Relaxed crystal structures

Fe3Al2 (R-3m), relaxed in r2SCAN:
{"group": "R-3m", "cell": {"a": 4.989, "c": 18.858}, "sites": [["Fe", "18h", 0.1664, 0.8336, 0.4445], ["Al", "6c", 0, 0, 0.0991], ["Al", "6c", 0, 0, 0.3324]]}

Fe3Ge2 (R-3m), relaxed in r2SCAN:
{"group": "R-3m", "cell": {"a": 5.009, "c": 19.053}, "sites": [["Fe", "18h", 0.1649, 0.8351, 0.4398], ["Ge", "6c", 0, 0, 0.1153], ["Ge", "6c", 0, 0, 0.3325]]}

Co3Ge2 (R-3m), relaxed in r2SCAN:
{"group": "R-3m", "cell": {"a": 4.943, "c": 18.398}, "sites": [["Co", "18h", 0.1655, 0.8345, 0.4384], ["Ge", "6c", 0, 0, 0.1175], ["Ge", "6c", 0, 0, 0.3321]]}

Fe3In2 (R-3m), relaxed in r2SCAN:
{"group": "R-3m", "cell": {"a": 5.295, "c": 20.171}, "sites": [["Fe", "18h", 0.1617, 0.8383, 0.4493], ["In", "6c", 0, 0, 0.096], ["In", "6c", 0, 0, 0.3309]]}

Co3In2 (R-3m), relaxed in r2SCAN:
{"group": "R-3m", "cell": {"a": 5.23, "c": 19.542}, "sites": [["Co", "18h", 0.1658, 0.8342, 0.4495], ["In", "6c", 0, 0, 0.0975], ["In", "6c", 0, 0, 0.3342]]}

Co3Sn2 (R-3m), relaxed in r2SCAN:
{"group": "R-3m", "cell": {"a": 5.304, "c": 19.404}, "sites": [["Co", "18h", 0.1627, 0.8373, 0.4462], ["Sn", "6c", 0, 0, 0.1055], ["Sn", "6c", 0, 0, 0.3331]]}
